Relaxed structures from a DFT study of interstitial H in amorphous In-Ga-Zn oxide (In:Ga:Zn = 5:1:3)

They can include metastable forms and reference structures, such as a clean host or a free molecule. Learned potentials proposed many of the starting structures, and made any amorphous part.

A periodic cell (Ga8HIn40O96Zn24, charge +1), relaxed in r2SCAN:
169
Lattice="12.9704 0 0 0 12.9704 0 0 0 12.9704" pbc="T T T"
O 10.801 6.923 0.035
O 10.297 2.735 0.184
O 7.436 11.022 0.188
O 0.292 4.486 0.271
Zn 12.169 11.253 0.409
In 11.111 4.846 0.559
O 10.629 10.045 0.629
Zn 4.169 4.359 0.839
O 7.448 1.36 0.939
O 11.003 12.854 0.942
O 3.016 5.994 0.99
O 2.301 0.687 1.146
In 1.174 2.688 1.118
In 7.37 4.313 1.075
Zn 4.32 0.746 1.223
In 4.078 7.809 1.171
In 2.848 11.155 1.238
O 5.908 8.85 1.312
O 4.847 11.787 1.463
Zn 9.222 1.936 1.587
Zn 7.578 7.813 1.667
O 2.652 9.164 1.72
O 0.681 11.275 1.727
In 0.562 9.079 2.139
In 6.586 10.652 2.15
O 7.394 6.053 2.297
Ga 10.211 9.784 2.327
O 10.508 5.336 2.513
O 4.854 4.157 2.616
O 12.938 1.798 2.651
O 8.112 3.33 2.7
O 8.445 9.305 2.713
O 0.629 7.066 2.772
In 11.446 0.242 2.862
O 1.976 3.818 2.898
O 4.941 1.317 2.985
Zn 6.951 1.624 2.952
In 1.435 0.17 3.056
In 2.306 5.895 3.057
O 11.543 8.809 3.139
O 4.288 7.018 3.197
O 7.014 12.47 3.156
O 9.719 1.209 3.414
Zn 5.739 5.671 3.399
O 10.393 11.288 3.426
O 2.958 11.782 3.443
In 11.741 6.574 3.729
In 3.727 2.827 3.79
In 8.834 5.101 3.867
In 4.909 12.373 3.907
O 5.549 10.325 4.079
In 8.708 12.35 4.253
O 12.796 12.456 4.293
O 0.826 9.768 4.373
O 2.149 1.557 4.483
In 0.498 2.974 4.453
O 12.401 4.723 4.644
In 4.755 8.449 4.638
In 8.671 8.813 4.792
O 6.86 5.141 4.867
O 9.718 6.901 4.876
O 6.806 8.013 4.94
In 11.887 10.512 4.859
Zn 2.285 10.957 5.027
O 7.482 1.557 5.129
O 2.207 6.289 5.155
In 9.846 1.903 5.513
In 1.381 8.154 5.529
O 8.03 10.752 5.571
O 4.578 3.174 5.677
O 9.125 3.886 5.654
O 12.493 7.201 5.707
O 3.3 9.455 5.738
O 12.014 2.014 5.84
O 10.043 12.783 5.793
O 10.347 9.493 5.912
O 5.155 12.43 6.024
In 6.744 3.401 6.106
Zn 6.166 10.648 6.072
In 0.062 0.273 6.285
O 1.512 3.621 6.313
In 6.728 6.626 6.45
In 0.14 5.249 6.539
O 4.661 7.293 6.521
Zn 10.808 7.677 6.529
O 1.947 12.207 6.517
Zn 6.744 0.459 6.605
Zn 3.167 6.095 6.801
Ga 3.185 3.199 6.868
O 12.261 11.351 6.884
In 9.543 11.256 7.08
Zn 9.68 4.164 7.433
Zn 3.729 12.541 7.429
O 1.529 8.885 7.504
O 6.671 4.931 7.63
O 9.737 2.081 7.71
O 6.633 2.045 7.817
In 3.765 9.091 7.892
O 5.768 9.998 7.884
O 7.882 12.458 7.919
O 3.159 1.711 7.99
O 11.699 4.43 7.964
O 3.594 4.647 8.035
O 1.324 6.201 8.035
O 7.918 7.505 8.003
In 1.043 10.888 7.989
O 0.218 0.919 8.414
O 11.278 7.526 8.374
In 11.672 2.373 8.535
O 3.033 11.02 8.745
Zn 5.152 5.443 8.833
Zn 5.048 1.796 8.88
O 9.93 10.416 8.855
Zn 6.578 8.482 8.981
O 4.981 12.842 9.03
In 8.272 1.383 9.108
In 0.506 7.915 9.095
Ga 1.712 1.713 9.171
O 9.358 4.557 9.249
Zn 7.926 5.878 9.242
O 4.72 7.603 9.194
Zn 2.051 4.927 9.336
Zn 9.712 8.537 9.309
In 6.652 11.453 9.406
O 0.997 3.323 9.738
In 11.118 5.82 9.655
O 0.183 10.083 9.714
O 2.264 8.543 10.25
In 11.386 11.023 10.215
O 10.541 1.769 10.302
O 4.684 3.015 10.328
O 6.338 5.529 10.328
O 9.316 6.919 10.372
O 7.451 9.604 10.378
In 3.708 12.009 10.555
O 7.656 12.939 10.596
O 2.516 0.935 10.686
O 7.629 2.736 10.709
O 12.628 6.963 10.745
Ga 3.613 7.407 10.703
O 2.81 5.755 10.911
H 9.004 12.396 10.943
Ga 6.205 3.86 11.033
O 10.694 9.196 11.097
In 9.486 3.484 11.205
O 11.342 4.479 11.288
O 5.441 11.187 11.257
Zn 0.014 3.474 11.422
Zn 1.375 9.803 11.429
O 9.845 12.017 11.38
Ga 3.691 2.165 11.619
O 12.521 12.159 11.619
In 11.193 0.893 12.146
O 4.568 8.052 12.116
Ga 11.879 8.081 12.054
In 6.175 9.4 12.123
O 2.373 11.378 12.092
Zn 1.253 0.114 12.172
Ga 9.122 6.82 12.174
In 9.105 10.126 12.19
O 4.775 0.864 12.332
O 0.19 1.783 12.38
In 6.735 0.006 12.483
Zn 1.849 5.39 12.509
O 8.792 5.04 12.642
O 2.85 3.274 12.813
O 5.796 4.073 12.809
O 8.106 8.22 12.779
O 0.212 9.087 12.875

A periodic cell (Ga8HIn40O96Zn24, charge +1), relaxed in HSE06:
169
Lattice="12.9704 0 0 0 12.9704 0 0 0 12.9704" pbc="T T T"
O 10.807 6.923 0.027
O 10.299 2.757 0.181
O 7.409 11.027 0.177
O 0.302 4.483 0.269
Zn 12.152 11.272 0.432
In 11.125 4.855 0.55
O 10.602 10.084 0.641
Zn 4.205 4.35 0.849
O 7.469 1.302 0.961
O 3.052 5.999 1
O 11.014 12.897 0.961
In 1.183 2.695 1.126
In 7.426 4.367 1.063
O 2.295 0.683 1.166
Zn 4.314 0.728 1.244
In 4.082 7.826 1.17
In 2.822 11.153 1.25
O 5.913 8.861 1.29
O 4.813 11.769 1.498
Zn 9.224 1.929 1.579
Zn 7.585 7.834 1.654
O 2.641 9.161 1.695
O 0.679 11.255 1.731
In 0.561 9.06 2.131
In 6.565 10.654 2.143
O 7.41 6.071 2.296
Ga 10.224 9.774 2.336
O 10.526 5.33 2.505
O 12.947 1.803 2.652
O 8.122 3.343 2.668
O 4.814 4.169 2.653
O 8.457 9.309 2.722
O 0.645 7.053 2.766
In 11.451 0.265 2.881
O 1.971 3.823 2.901
O 4.935 1.308 3.008
Zn 6.953 1.614 2.955
In 1.438 0.183 3.067
In 2.328 5.893 3.051
O 11.556 8.788 3.113
O 4.311 7.036 3.187
O 7.014 12.44 3.179
O 9.709 1.189 3.425
Zn 5.757 5.665 3.392
O 10.418 11.282 3.43
O 2.942 11.791 3.459
In 11.761 6.558 3.719
In 3.717 2.819 3.799
In 8.857 5.086 3.872
In 4.9 12.354 3.902
O 5.533 10.308 4.068
In 8.725 12.31 4.232
O 12.801 12.463 4.287
In 0.49 2.981 4.449
O 0.809 9.751 4.39
O 2.135 1.571 4.484
In 4.757 8.435 4.645
O 12.402 4.72 4.655
In 8.672 8.795 4.786
O 6.888 5.138 4.864
O 9.723 6.898 4.856
In 11.894 10.527 4.866
O 6.806 8.027 4.973
Zn 2.276 10.938 5.028
O 7.458 1.594 5.13
O 2.238 6.321 5.128
In 9.834 1.885 5.52
In 1.372 8.144 5.533
O 9.162 3.869 5.643
O 8.034 10.734 5.564
O 4.557 3.181 5.679
O 12.503 7.176 5.697
O 3.299 9.437 5.736
O 12.007 1.981 5.802
O 9.99 12.776 5.804
O 10.348 9.499 5.892
O 5.156 12.419 6.007
In 6.713 3.402 6.096
Zn 6.169 10.639 6.058
In 0.082 0.278 6.283
O 1.512 3.641 6.295
In 6.72 6.613 6.445
O 4.665 7.285 6.522
Zn 10.828 7.69 6.505
O 1.946 12.197 6.524
Zn 6.734 0.464 6.588
In 0.122 5.233 6.55
Zn 3.161 6.09 6.786
Ga 3.171 3.207 6.871
O 12.284 11.364 6.863
In 9.505 11.247 7.08
Zn 9.69 4.142 7.431
Zn 3.731 12.519 7.418
O 1.529 8.875 7.503
O 6.653 4.914 7.604
O 9.73 2.059 7.735
O 6.61 2.038 7.815
In 3.772 9.088 7.871
O 5.754 10.006 7.875
O 7.854 12.447 7.921
O 3.146 1.729 7.996
O 11.706 4.399 7.976
O 3.585 4.654 8.032
O 1.302 6.198 8.03
O 7.875 7.481 8
In 1.038 10.869 7.976
O 0.223 0.953 8.403
O 11.282 7.511 8.355
In 11.657 2.356 8.555
O 3.019 10.993 8.739
Zn 5.156 5.44 8.823
O 9.968 10.426 8.836
Zn 5.023 1.788 8.882
Zn 6.569 8.497 8.97
O 4.949 12.831 9.029
In 8.226 1.384 9.093
In 0.512 7.915 9.094
Ga 1.715 1.724 9.185
O 9.369 4.568 9.242
Zn 7.93 5.883 9.243
O 4.692 7.62 9.192
Zn 2.054 4.941 9.34
Zn 9.774 8.548 9.317
In 6.623 11.461 9.409
In 11.117 5.819 9.644
O 0.168 10.099 9.701
O 1.027 3.329 9.767
In 11.381 11.03 10.234
O 10.597 1.788 10.335
O 6.34 5.507 10.316
O 2.23 8.538 10.274
O 4.707 2.991 10.356
O 9.331 6.932 10.359
O 7.416 9.624 10.375
In 3.679 11.978 10.535
O 7.638 12.948 10.585
O 2.529 0.928 10.69
O 7.658 2.745 10.701
O 12.601 6.982 10.72
Ga 3.599 7.427 10.706
O 2.802 5.775 10.916
H 9.006 12.395 10.938
Ga 6.221 3.852 11.045
O 10.684 9.215 11.114
In 9.509 3.489 11.194
O 5.412 11.191 11.245
O 11.348 4.495 11.284
Zn 0.015 3.476 11.429
Zn 1.353 9.807 11.44
O 9.829 12.013 11.379
Ga 3.705 2.147 11.637
O 12.505 12.168 11.632
Ga 11.875 8.082 12.044
O 4.56 8.072 12.116
In 6.158 9.42 12.11
O 2.369 11.379 12.096
Zn 1.255 0.114 12.177
In 11.217 0.915 12.167
Ga 9.138 6.837 12.157
In 9.092 10.139 12.206
O 4.804 0.881 12.372
O 0.204 1.788 12.397
In 6.748 0.021 12.474
Zn 1.881 5.387 12.534
O 8.808 5.058 12.614
O 2.876 3.259 12.837
O 5.845 4.082 12.828
O 8.118 8.229 12.766
O 0.195 9.077 12.88

A periodic cell (Ga8In40O96Zn24), relaxed in r2SCAN:
168
Lattice="12.9704 0 0 0 12.9704 0 0 0 12.9704" pbc="T T T"
O 10.795 7.048 0.04
O 5.787 4.259 0.067
O 10.38 2.788 0.245
O 0.313 4.525 0.206
Zn 12.182 11.22 0.449
In 11.147 4.937 0.526
O 10.541 10.079 0.522
Zn 4.094 4.376 0.907
O 2.97 6.028 0.969
O 11.007 12.811 0.976
O 2.309 0.683 1.127
Zn 4.349 0.736 1.15
O 7.572 1.584 1.075
In 1.154 2.718 1.093
In 7.497 4.362 1.149
In 4.106 7.807 1.114
O 5.899 8.953 1.238
In 2.837 11.152 1.268
O 2.611 9.132 1.518
O 4.791 11.816 1.515
Zn 7.527 7.867 1.627
Zn 9.361 2.147 1.739
O 0.693 11.245 1.761
In 6.588 10.759 1.996
In 0.579 9.009 2.103
Ga 10.186 9.797 2.238
O 7.367 6.13 2.314
O 10.505 5.34 2.504
O 12.911 1.776 2.635
O 8.429 9.322 2.652
O 8.116 3.425 2.849
O 4.454 4.425 2.813
O 0.666 7.018 2.802
In 11.428 0.223 2.892
O 4.926 1.386 2.923
O 1.832 3.795 2.872
In 1.411 0.16 3.038
Zn 6.962 1.629 2.99
In 2.408 5.849 3.076
O 11.531 8.82 3.063
O 7.036 12.493 3.053
O 4.307 7.154 3.161
Zn 5.727 5.762 3.381
O 10.368 11.271 3.386
O 9.773 1.3 3.457
O 2.955 11.798 3.461
In 11.768 6.534 3.728
In 3.612 2.789 3.781
In 4.922 12.408 3.881
In 8.856 5.088 4.022
O 5.591 10.359 4.031
In 8.693 12.417 4.218
O 0.872 9.689 4.304
O 12.792 12.431 4.284
In 0.439 2.97 4.446
O 2.088 1.53 4.489
O 12.288 4.688 4.712
In 4.814 8.499 4.657
In 8.655 8.82 4.726
In 11.917 10.425 4.74
O 9.728 6.897 4.845
O 6.792 5.159 4.858
O 7.401 1.425 5.033
O 6.832 7.997 5.034
Zn 2.26 10.949 5.019
O 2.221 6.251 5.173
In 1.409 8.119 5.54
O 8.085 10.773 5.47
In 9.899 1.936 5.595
O 4.516 3.059 5.65
O 12.485 7.205 5.734
O 3.289 9.444 5.714
O 10.093 12.813 5.701
O 8.924 3.752 5.809
O 12.038 2.024 5.942
In 6.632 3.299 5.881
O 10.34 9.457 5.886
Zn 6.225 10.718 5.987
O 5.19 12.486 6.005
O 1.515 3.644 6.238
In 0.001 0.2 6.309
In 6.657 6.551 6.518
O 4.651 7.26 6.498
Zn 10.74 7.599 6.52
O 1.92 12.188 6.492
In 0.154 5.255 6.558
Zn 6.83 0.457 6.7
O 12.326 11.182 6.722
Zn 3.204 6.051 6.847
Ga 3.124 3.056 6.858
In 9.68 11.215 6.952
Zn 3.711 12.697 7.394
O 1.559 8.847 7.535
O 6.737 4.747 7.579
O 5.796 9.978 7.729
O 9.772 1.84 7.813
O 6.855 2.116 7.76
In 3.787 9.164 7.841
O 7.933 12.235 7.85
O 2.994 1.576 7.909
Zn 8.502 3.403 7.891
O 3.571 4.506 7.998
In 1.04 10.855 7.957
O 11.878 4.521 8.112
O 1.397 6.206 8.05
O 7.814 7.414 8.081
O 0.139 0.891 8.436
In 11.687 2.487 8.402
O 10.89 7.608 8.383
O 3.015 11.032 8.698
O 10.512 11.843 8.691
Zn 5.245 4.616 8.846
Zn 6.485 8.492 8.934
O 4.981 12.836 8.996
Ga 1.672 1.631 9.175
O 4.682 7.8 9.193
In 0.661 7.899 9.196
O 9.221 4.418 9.338
Zn 2.058 4.863 9.315
Zn 7.87 5.864 9.334
In 6.595 11.374 9.266
In 9.237 0.391 9.387
Zn 5.983 1.49 9.376
Zn 9.416 8.482 9.423
In 11.001 5.815 9.566
O 0.249 10.084 9.738
O 1.06 3.269 9.774
O 7.786 9.638 10.113
O 7.325 0.197 10.333
O 4.913 2.922 10.323
O 6.259 5.379 10.29
In 11.543 11.172 10.291
O 10.664 1.823 10.352
O 9.242 6.828 10.462
O 2.254 8.456 10.484
In 3.736 11.938 10.498
O 2.561 0.897 10.689
O 12.474 7.054 10.662
Ga 3.703 7.358 10.69
O 5.3 10.636 10.789
O 2.854 5.706 10.864
O 10.586 9.357 10.922
In 9.489 3.453 11.243
Ga 6.236 3.888 11.315
O 11.309 4.542 11.28
O 9.859 12.284 11.295
O 7.583 2.653 11.366
Zn 12.932 3.493 11.368
Ga 3.747 2.126 11.546
Zn 1.411 9.838 11.51
O 12.645 12.185 11.737
Ga 11.76 8.216 11.948
In 6.241 9.33 12.046
O 4.771 7.807 12.104
In 9.077 10.453 12.055
O 2.467 11.386 12.106
Zn 1.347 0.158 12.229
In 11.239 0.899 12.221
O 4.921 0.877 12.288
Ga 9.102 6.88 12.257
In 7.074 0.556 12.36
O 0.212 1.823 12.373
Zn 1.868 5.417 12.457
O 8.845 5.094 12.719
O 8.08 8.332 12.728
O 2.93 3.214 12.795
O 0.095 9.174 12.84
O 7.326 11.236 12.939

A periodic cell (Ga8In40O96Zn24), relaxed in HSE06:
168
Lattice="12.9704 0 0 0 12.9704 0 0 0 12.9704" pbc="T T T"
O 10.811 7.038 0.025
O 5.809 4.259 0.074
O 10.386 2.791 0.232
O 0.313 4.522 0.204
In 11.15 4.932 0.52
O 10.534 10.107 0.542
Zn 12.186 11.229 0.456
Zn 4.111 4.375 0.916
O 2.995 6.039 0.984
O 11.055 12.838 0.984
O 2.295 0.686 1.137
O 7.601 1.464 1.098
In 1.155 2.72 1.091
In 7.505 4.446 1.148
In 4.112 7.826 1.12
Zn 4.332 0.719 1.162
O 5.902 8.965 1.23
In 2.819 11.143 1.274
O 2.604 9.128 1.515
O 4.763 11.8 1.522
Zn 7.539 7.904 1.629
Zn 9.344 2.143 1.716
O 0.701 11.222 1.764
In 6.558 10.768 1.988
In 0.576 9.003 2.107
O 7.361 6.167 2.317
Ga 10.2 9.809 2.254
O 10.528 5.335 2.502
O 12.928 1.789 2.639
O 8.45 9.332 2.671
O 8.122 3.445 2.794
O 4.467 4.419 2.82
O 0.662 7.016 2.796
In 11.438 0.254 2.898
O 4.91 1.369 2.936
O 1.848 3.806 2.863
In 1.422 0.176 3.045
Zn 6.95 1.609 2.978
In 2.41 5.859 3.072
O 11.548 8.837 3.064
O 7.017 12.454 3.086
O 4.32 7.165 3.159
Zn 5.731 5.764 3.389
O 10.386 11.29 3.39
O 9.771 1.295 3.455
O 2.946 11.808 3.472
In 11.78 6.521 3.732
In 3.622 2.794 3.782
In 4.913 12.395 3.893
In 8.875 5.071 4.018
O 5.562 10.344 4.037
In 8.7 12.402 4.194
O 0.86 9.677 4.335
O 12.8 12.446 4.272
In 0.455 2.987 4.434
O 2.09 1.552 4.482
O 12.305 4.689 4.719
In 4.818 8.481 4.674
In 8.661 8.816 4.726
In 11.924 10.45 4.741
O 6.823 5.154 4.849
O 9.732 6.894 4.821
O 7.358 1.45 5.009
Zn 2.267 10.928 5.018
O 6.842 8.013 5.065
O 2.243 6.284 5.151
O 8.091 10.769 5.463
In 9.924 1.93 5.586
O 4.512 3.077 5.645
In 1.394 8.11 5.558
O 12.488 7.179 5.742
O 3.29 9.42 5.728
O 10.042 12.823 5.7
O 8.947 3.729 5.784
O 12.052 2.004 5.896
In 6.63 3.297 5.866
O 10.345 9.475 5.873
Zn 6.229 10.713 5.98
O 5.189 12.483 6.001
O 1.525 3.668 6.223
In 0.044 0.22 6.297
In 6.665 6.537 6.51
O 4.673 7.232 6.487
Zn 10.746 7.613 6.505
O 1.923 12.177 6.496
In 0.141 5.237 6.575
Zn 6.836 0.462 6.681
O 12.329 11.226 6.713
Zn 3.21 6.042 6.827
Ga 3.123 3.065 6.852
In 9.659 11.226 6.938
Zn 3.712 12.705 7.391
O 6.744 4.726 7.548
O 1.546 8.851 7.539
O 5.779 9.992 7.731
O 9.781 1.819 7.812
O 6.85 2.113 7.751
In 3.777 9.191 7.838
O 2.982 1.585 7.898
Zn 8.505 3.387 7.877
In 1.021 10.849 7.948
O 7.914 12.227 7.854
O 3.579 4.506 7.995
O 1.391 6.207 8.043
O 11.884 4.494 8.128
O 7.766 7.387 8.092
O 0.144 0.937 8.422
In 11.663 2.475 8.426
O 10.811 7.572 8.367
O 2.988 11.028 8.703
O 10.465 11.785 8.704
Zn 5.269 4.578 8.826
Zn 6.456 8.495 8.917
O 4.966 12.823 9.007
Ga 1.68 1.651 9.18
O 4.639 7.834 9.189
In 0.703 7.897 9.211
O 9.221 4.396 9.337
Zn 2.082 4.879 9.318
Zn 7.873 5.846 9.338
In 6.583 11.374 9.27
In 9.237 0.367 9.387
Zn 5.978 1.472 9.362
Zn 9.387 8.467 9.441
In 10.99 5.811 9.554
O 0.229 10.09 9.722
O 1.103 3.283 9.805
O 7.748 9.628 10.12
O 7.332 0.198 10.334
O 4.926 2.901 10.337
O 6.265 5.34 10.28
In 11.526 11.155 10.296
O 10.654 1.807 10.355
O 9.238 6.808 10.467
O 2.242 8.479 10.509
In 3.718 11.917 10.489
O 12.455 7.072 10.618
O 2.57 0.896 10.687
Ga 3.696 7.388 10.702
O 5.301 10.66 10.804
O 2.834 5.749 10.874
O 10.568 9.356 10.94
In 9.499 3.45 11.245
Ga 6.243 3.869 11.325
O 11.309 4.541 11.268
O 9.864 12.276 11.3
O 7.603 2.654 11.408
Zn 12.937 3.494 11.371
Zn 1.382 9.861 11.518
Ga 3.751 2.119 11.556
O 12.637 12.178 11.725
Ga 11.763 8.209 11.933
In 6.253 9.343 12.039
O 4.769 7.84 12.109
In 9.083 10.462 12.082
O 2.466 11.393 12.11
Zn 1.341 0.16 12.223
In 11.245 0.896 12.218
In 7.068 0.566 12.348
O 4.935 0.902 12.318
Ga 9.117 6.887 12.255
O 0.209 1.822 12.378
Zn 1.882 5.425 12.484
O 8.864 5.105 12.723
O 8.086 8.327 12.726
O 2.939 3.212 12.804
O 0.082 9.162 12.84
O 7.323 11.213 12.939

A periodic cell (Ga8HIn40O96Zn24, charge +1), relaxed in r2SCAN:
169
Lattice="12.9704 0 0 0 12.9704 0 0 0 12.9704" pbc="T T T"
O 7.234 10.956 0.024
O 10.646 7.056 0.091
H 10.971 9.947 0.148
O 10.385 2.695 0.226
O 0.272 4.511 0.289
Zn 12.575 11.4 0.411
In 11.102 4.944 0.531
O 10.087 10.126 0.499
Zn 4.134 4.324 0.874
O 7.519 1.741 1.031
O 2.948 5.917 1.026
O 11.282 12.709 0.987
In 7.335 4.186 1.147
O 2.355 0.709 1.181
Zn 4.395 0.705 1.249
In 1.158 2.721 1.166
In 4.06 7.692 1.186
In 2.921 11.044 1.335
O 5.795 8.851 1.421
O 2.552 9.028 1.541
O 4.822 11.777 1.563
Zn 7.474 7.77 1.672
Zn 9.374 2.191 1.77
O 0.837 11.211 1.851
In 6.618 10.688 2.045
In 0.538 9.027 2.178
O 7.381 6.007 2.328
Ga 10.108 9.82 2.272
O 10.504 5.306 2.521
O 4.923 4.097 2.609
O 0.017 1.76 2.724
O 0.537 7.006 2.746
O 8.389 9.277 2.679
In 11.487 0.202 2.927
O 8.146 3.381 2.878
O 1.964 3.789 2.926
O 11.483 8.862 3.025
O 7.068 12.482 3.045
In 1.518 0.178 3.113
O 4.979 1.317 3.05
Zn 6.993 1.648 3.059
In 2.218 5.862 3.058
O 4.24 6.962 3.236
O 9.819 1.259 3.43
Zn 5.737 5.647 3.402
O 10.355 11.275 3.392
O 2.989 11.742 3.516
In 3.736 2.845 3.795
In 11.717 6.496 3.765
In 8.82 5.117 3.927
In 4.954 12.35 3.92
O 5.613 10.323 4.067
In 8.696 12.414 4.252
O 12.859 12.372 4.292
O 0.841 9.601 4.357
O 2.223 1.572 4.548
In 0.501 2.918 4.544
In 4.823 8.456 4.578
O 12.368 4.659 4.688
In 8.687 8.827 4.742
In 11.9 10.407 4.768
O 6.838 5.156 4.91
O 9.726 6.888 4.879
O 6.858 7.99 4.923
Zn 2.24 10.871 5.028
O 7.597 1.389 5.102
O 2.162 6.139 5.173
O 8.079 10.764 5.52
In 9.865 1.856 5.597
In 1.421 8.029 5.604
O 4.321 3.667 5.662
O 12.465 7.179 5.726
O 3.272 9.339 5.681
O 10.176 12.73 5.704
O 9.016 3.804 5.785
O 12.037 1.933 5.925
O 10.336 9.457 5.926
Zn 6.222 10.645 6.024
O 5.194 12.405 6.038
In 6.748 3.457 6.142
Zn 3.7 5.638 6.211
In 12.941 0.108 6.33
O 4.726 7.234 6.434
O 1.339 3.526 6.477
In 6.799 6.667 6.489
O 1.953 12.143 6.504
In 0.034 5.206 6.606
Zn 10.778 7.637 6.579
Zn 6.814 0.451 6.674
O 12.376 11.086 6.757
Ga 3.051 3.173 6.954
In 9.627 11.213 7.006
Zn 3.732 12.506 7.4
O 6.324 2.067 7.556
Zn 9.499 3.906 7.628
O 1.613 8.692 7.596
O 6.611 4.983 7.67
O 9.817 1.876 7.804
In 3.816 8.974 7.79
O 5.776 9.902 7.757
O 11.494 4.376 7.939
In 1.105 10.754 7.943
O 7.903 12.318 7.89
O 3.148 1.662 8.002
O 3.448 4.723 8.01
O 7.875 7.513 8.108
O 0.247 0.761 8.433
O 0.69 6.043 8.391
O 10.996 7.639 8.447
In 11.819 2.358 8.459
O 3.072 10.901 8.667
O 10.488 11.884 8.707
Zn 5.042 5.428 8.844
Zn 5.076 1.756 8.904
Zn 6.492 8.507 9.033
O 4.935 12.795 9.094
Ga 1.713 1.588 9.207
O 4.668 7.578 9.205
Zn 1.929 4.902 9.3
Zn 7.862 5.854 9.289
In 0.504 7.923 9.252
In 6.572 11.396 9.275
In 9.218 0.463 9.393
O 9.229 4.485 9.378
Zn 9.444 8.481 9.441
In 11.082 5.812 9.608
O 0.901 3.196 9.69
O 0.239 10.07 9.724
O 7.872 9.695 10.024
O 10.709 1.843 10.344
O 4.706 2.986 10.34
O 6.261 5.511 10.333
In 11.589 11.214 10.277
O 9.286 6.827 10.472
O 2.163 8.46 10.532
In 3.725 11.765 10.52
O 7.601 12.709 10.636
O 2.596 0.867 10.707
Ga 3.591 7.359 10.745
O 5.289 10.418 10.706
O 12.446 7.051 10.815
O 2.77 5.691 10.867
O 10.548 9.445 10.96
O 7.543 2.631 11.116
Ga 6.171 3.89 11.099
In 9.481 3.437 11.23
O 11.321 4.522 11.305
O 10.086 12.351 11.328
Zn 12.933 3.468 11.415
Zn 1.317 9.843 11.546
Ga 3.709 2.142 11.627
O 12.826 12.227 11.639
In 8.855 10.729 11.737
Ga 11.6 8.179 11.949
In 6.984 0.869 12.228
In 11.308 0.907 12.247
Ga 8.968 6.75 12.248
O 4.629 7.802 12.167
In 6.153 9.248 12.19
O 2.497 11.312 12.171
Zn 1.467 0.205 12.271
O 4.884 0.925 12.378
O 0.262 1.828 12.422
Zn 1.851 5.325 12.479
O 7.808 8.034 12.737
O 2.838 3.251 12.808
O 8.818 4.95 12.752
O 5.752 4.154 12.857
O 12.773 9.351 12.899
